Relaxed structures: Fm-3m Cs2PbCl6(110) on P4/nmm AgLaOS(001)

2 cells of Cs2PbCl6(110) on 9 of AgLaOS(001), with [1-12] along [100]; the film is strained by +1.5% and −4.3% in the plane and +1.9% along its normal. The learned potential PET-MAD placed the film on the substrate, for up to three pairs of terminations. DFT then relaxed up to 6 Å on each side of the interface, with the rest of the substrate held and the rest of the film rigid, and the same atoms of each slab alone.

The interface (36 Ag, 60 Cl, 20 Cs, 36 La, 36 O, 10 Pb and 36 S atoms), relaxed in r2SCAN+rVV10:
234
Lattice="-12.1564 0 0 -4.0521 -12.1564 0 0 0 51.2" pbc="T T F"
Ag -12.155 -8.108 6.888
Ag -8.102 -8.108 6.888
Ag -4.05 -8.108 6.888
Ag -12.155 -4.056 6.888
Ag -8.102 -4.056 6.888
Ag -4.05 -4.056 6.888
Ag -12.155 -0.004 6.888
Ag -8.102 -0.004 6.888
Ag -4.05 -0.004 6.888
S -12.166 -10.136 8.091
S -8.114 -10.136 8.091
S -4.062 -10.136 8.091
S -12.166 -6.083 8.091
S -8.114 -6.083 8.091
S -4.062 -6.083 8.091
S -12.166 -2.031 8.091
S -8.114 -2.031 8.091
S -4.062 -2.031 8.091
La -14.184 -8.105 9.74
La -10.132 -8.105 9.74
La -6.08 -8.105 9.74
La -10.132 -4.053 9.74
La -6.08 -4.053 9.74
La -2.028 -4.053 9.74
La -10.132 0 9.74
La -6.08 0 9.74
La -2.028 0 9.74
O -12.158 -8.105 10.931
O -8.105 -8.105 10.931
O -4.053 -8.105 10.931
O -12.158 -4.053 10.931
O -8.105 -4.053 10.931
O -4.053 -4.053 10.931
O -8.105 -0.001 10.931
O -4.053 -0.001 10.931
O -0.001 -0.001 10.931
O -14.183 -10.131 10.957
O -10.131 -10.131 10.957
O -6.079 -10.131 10.957
O -10.131 -6.079 10.957
O -6.079 -6.079 10.957
O -2.027 -6.079 10.957
O -10.131 -2.026 10.957
O -6.079 -2.026 10.957
O -2.027 -2.026 10.957
La -12.156 -10.13 12.186
La -8.104 -10.13 12.186
La -4.052 -10.13 12.186
La -12.156 -6.078 12.186
La -8.104 -6.078 12.186
La -4.052 -6.078 12.186
La -12.156 -2.026 12.186
La -8.104 -2.026 12.186
La -4.052 -2.026 12.186
S -14.182 -8.104 13.721
S -10.13 -8.104 13.721
S -6.078 -8.104 13.721
S -10.13 -4.052 13.721
S -6.078 -4.052 13.721
S -2.026 -4.052 13.721
S -10.13 0 13.721
S -6.078 0 13.721
S -2.026 0 13.721
Ag -14.182 -10.13 15.459
Ag -10.13 -10.13 15.459
Ag -6.078 -10.13 15.459
Ag -12.156 -8.104 15.459
Ag -8.104 -8.104 15.459
Ag -4.052 -8.104 15.459
Ag -10.13 -6.078 15.459
Ag -6.078 -6.078 15.459
Ag -2.026 -6.078 15.459
Ag -12.156 -4.052 15.459
Ag -8.104 -4.052 15.459
Ag -4.052 -4.052 15.459
Ag -10.13 -2.026 15.459
Ag -6.078 -2.026 15.459
Ag -2.026 -2.026 15.459
Ag -8.104 0 15.459
Ag -4.052 0 15.459
Ag 0 0 15.459
S -12.156 -10.13 17.197
S -8.104 -10.13 17.197
S -4.052 -10.13 17.197
S -12.156 -6.078 17.197
S -8.104 -6.078 17.197
S -4.052 -6.078 17.197
S -12.156 -2.026 17.197
S -8.104 -2.026 17.197
S -4.052 -2.026 17.197
La -14.182 -8.104 18.733
La -10.13 -8.104 18.733
La -6.078 -8.104 18.733
La -10.13 -4.052 18.733
La -6.078 -4.052 18.733
La -2.026 -4.052 18.733
La -10.13 0 18.733
La -6.078 0 18.733
La -2.026 0 18.733
O -16.204 -12.151 19.931
O -12.155 -8.101 19.931
O -8.111 -8.108 19.914
O -4.054 -8.108 19.931
O -10.135 -6.079 19.947
O -6.078 -6.081 19.938
O -12.153 -4.052 19.947
O -8.104 -4.05 19.929
O -4.053 -4.054 19.94
O -2.024 -2.027 19.939
O -8.103 -0.001 19.924
O -4.055 0 19.924
O -14.186 -10.127 19.966
O -10.135 -10.125 19.955
O -6.075 -10.14 19.964
O -2.03 -6.064 19.967
O -10.122 -2.034 19.967
O -6.081 -2.026 19.968
La -12.153 -10.138 21.186
La -8.115 -10.132 21.188
La -4.052 -10.135 21.214
La -12.148 -6.081 21.213
La -8.108 -6.077 21.156
La -4.072 -6.085 21.168
La -12.153 -2.016 21.195
La -8.101 -2.023 21.216
La -4.045 -2.02 21.197
S -10.137 -12.113 22.728
S -6.138 -8.184 22.674
S -14.131 -8 22.71
S -2.028 -0.092 22.702
S -10.102 -0.024 22.719
S -10.164 -8.056 22.786
S -10.114 -4.149 22.818
S -6.077 -4.081 22.769
S -1.962 -3.878 22.798
Ag -14.043 -10.081 24.004
Ag -2.366 -5.918 23.952
Ag -6.249 -10.225 24.059
Ag -10.171 -10.095 24.143
Ag -6.31 -6.17 24.055
Ag -10.191 -2.064 24.121
Ag -5.957 -1.988 24.101
Ag -9.556 -6.125 24.161
Ag -1.98 -1.925 24.316
Cl -4.05 -10.066 25.483
Cl -4.147 -6.447 25.616
Cl -8.178 -10.289 25.741
Cl -8.052 -1.932 25.731
Cl -12.246 -9.913 26.035
Cl -4.037 -2.311 25.958
Cl -12.077 -1.805 25.958
Cl -8.036 -6.216 26.206
Pb -14.3 -11.685 27.008
Pb -5.796 -4.375 27.02
Cs -6.044 -8.869 27.85
Cs -13.845 -7.055 27.758
Cs -9.945 -3.684 27.837
Cs -6.011 -0.102 27.761
Cl -15.101 -9.925 28.932
Cl -4.755 -5.934 28.99
Cl -6.835 -3.245 29.214
Cl -9.124 -0.575 29.245
Cl -13.089 -3.605 29.432
Cl -2.84 -0.23 29.441
Cl -10.936 -6.535 29.54
Cl -9.03 -9.439 29.565
Cs -12.177 -9.636 31.243
Pb -7.94 -10.996 31.305
Cl -5.893 -9.492 31.34
Cl -14.074 -6.503 31.305
Cs -7.793 -6.367 31.253
Pb -12.045 -4.988 31.313
Cl -9.99 -3.508 31.294
Cs -3.996 -3.378 31.291
Cs -11.935 -0.397 31.286
Cl -5.944 -0.317 31.282
Cl -8.985 -9.562 33.104
Cl -10.994 -6.421 33.103
Cl -13.037 -3.483 33.104
Cl -2.89 -0.343 33.103
Cl -15.069 -9.558 33.213
Cl -4.918 -6.423 33.213
Cl -6.965 -3.48 33.213
Cl -8.97 -0.345 33.213
Pb -14.045 -11.03 35.026
Cl -11.995 -9.561 35.025
Cs -5.971 -9.489 35.028
Cs -14.015 -6.497 35.026
Cl -7.988 -6.423 35.029
Pb -5.94 -4.952 35.026
Cl -3.89 -3.483 35.025
Cs -10.023 -3.41 35.028
Cs -5.911 -0.419 35.026
Cl -12.04 -0.345 35.029
Cl -15.064 -9.562 36.841
Cl -4.916 -6.421 36.84
Cl -6.959 -3.483 36.841
Cl -8.968 -0.343 36.84
Cl -10.996 -6.423 36.95
Cl -2.892 -0.345 36.95
Cl -8.991 -9.558 36.95
Cl -13.043 -3.48 36.95
Pb -7.966 -11.03 38.763
Cl -5.916 -9.561 38.762
Cs -12.049 -9.489 38.765
Cs -7.937 -6.497 38.763
Cl -14.067 -6.423 38.767
Pb -12.019 -4.952 38.763
Cl -9.968 -3.483 38.762
Cs -3.945 -3.41 38.765
Cs -11.989 -0.419 38.763
Cl -5.962 -0.345 38.767
Cl -8.974 -9.567 40.59
Cl -11.008 -6.417 40.587
Cl -13.026 -3.489 40.59
Cl -2.903 -0.338 40.587
Cl -15.038 -9.572 40.713
Cl -4.956 -6.41 40.715
Cl -6.934 -3.494 40.713
Cl -9.008 -0.332 40.715
Cs -5.926 -9.388 42.422
Cs -14.06 -6.597 42.419
Cs -9.978 -3.309 42.422
Cs -5.955 -0.519 42.419
Cl -11.959 -9.58 42.507
Cl -8.031 -6.398 42.516
Cl -3.854 -3.502 42.507
Cl -12.083 -0.32 42.516
Pb -14.046 -11.028 42.59
Pb -5.941 -4.95 42.59
Cl -15.079 -9.498 44.286
Cl -4.903 -6.482 44.285
Cl -6.975 -3.42 44.286
Cl -8.955 -0.404 44.285

The strained slab of Fm-3m Cs2PbCl6(110) alone (60 Cl, 20 Cs and 10 Pb atoms), relaxed in r2SCAN+rVV10:
90
Lattice="-12.1564 0 0 -4.0521 -12.1564 0 0 0 32" pbc="T T F"
Cl -15.083 -9.485 6.743
Cl -4.889 -6.48 6.743
Cl -6.978 -3.406 6.742
Cl -8.941 -0.402 6.744
Pb -14.039 -11.022 8.431
Pb -5.935 -4.944 8.431
Cl -11.95 -9.572 8.542
Cl -8.025 -6.393 8.537
Cl -3.845 -3.494 8.542
Cl -12.077 -0.315 8.538
Cs -5.921 -9.375 8.626
Cs -14.052 -6.594 8.627
Cs -9.973 -3.296 8.626
Cs -5.949 -0.515 8.629
Cl -15.035 -9.566 10.323
Cl -4.941 -6.401 10.322
Cl -6.93 -3.489 10.323
Cl -8.994 -0.323 10.323
Cl -8.978 -9.558 10.458
Cl -10.994 -6.409 10.458
Cl -13.03 -3.479 10.458
Cl -2.89 -0.331 10.458
Cs -7.905 -6.481 12.25
Pb -7.96 -11.022 12.279
Cs -12.069 -9.488 12.252
Cl -5.906 -9.543 12.275
Cl -14.067 -6.422 12.275
Pb -12.011 -4.944 12.279
Cl -9.958 -3.465 12.275
Cs -3.965 -3.412 12.251
Cs -11.957 -0.402 12.253
Cl -5.963 -0.344 12.275
Cl -8.981 -9.554 14.083
Cl -10.99 -6.413 14.082
Cl -13.033 -3.476 14.083
Cl -2.885 -0.335 14.082
Cl -15.065 -9.55 14.192
Cl -4.913 -6.415 14.191
Cl -6.96 -3.472 14.192
Cl -8.966 -0.337 14.191
Pb -14.04 -11.022 16.005
Cl -11.99 -9.553 16.004
Cs -5.966 -9.481 16.007
Cs -14.01 -6.489 16.005
Cl -7.984 -6.415 16.008
Pb -5.936 -4.944 16.005
Cl -3.886 -3.475 16.004
Cs -10.018 -3.402 16.007
Cs -5.906 -0.411 16.005
Cl -12.036 -0.337 16.008
Cl -15.059 -9.554 17.82
Cl -4.912 -6.413 17.819
Cl -6.955 -3.476 17.82
Cl -8.964 -0.335 17.819
Cl -8.986 -9.55 17.929
Cl -10.992 -6.415 17.929
Cl -13.039 -3.472 17.929
Cl -2.887 -0.337 17.929
Pb -7.962 -11.022 19.742
Cl -5.912 -9.553 19.741
Cs -12.044 -9.481 19.744
Cs -7.932 -6.489 19.742
Cl -14.062 -6.415 19.745
Pb -12.014 -4.944 19.742
Cl -9.964 -3.475 19.741
Cs -3.94 -3.402 19.744
Cs -11.984 -0.411 19.742
Cl -5.958 -0.337 19.745
Cl -8.97 -9.559 21.569
Cl -11.003 -6.409 21.566
Cl -13.022 -3.481 21.569
Cl -2.899 -0.331 21.566
Cl -15.033 -9.564 21.692
Cl -4.951 -6.402 21.694
Cl -6.929 -3.486 21.692
Cl -9.004 -0.324 21.694
Cs -5.921 -9.38 23.4
Cs -14.055 -6.589 23.398
Cs -9.973 -3.302 23.4
Cs -5.951 -0.511 23.398
Cl -11.954 -9.572 23.486
Cl -8.026 -6.391 23.495
Cl -3.85 -3.494 23.486
Cl -12.078 -0.312 23.495
Pb -14.041 -11.021 23.568
Pb -5.937 -4.942 23.568
Cl -15.075 -9.49 25.265
Cl -4.898 -6.475 25.263
Cl -6.97 -3.412 25.265
Cl -8.95 -0.397 25.263
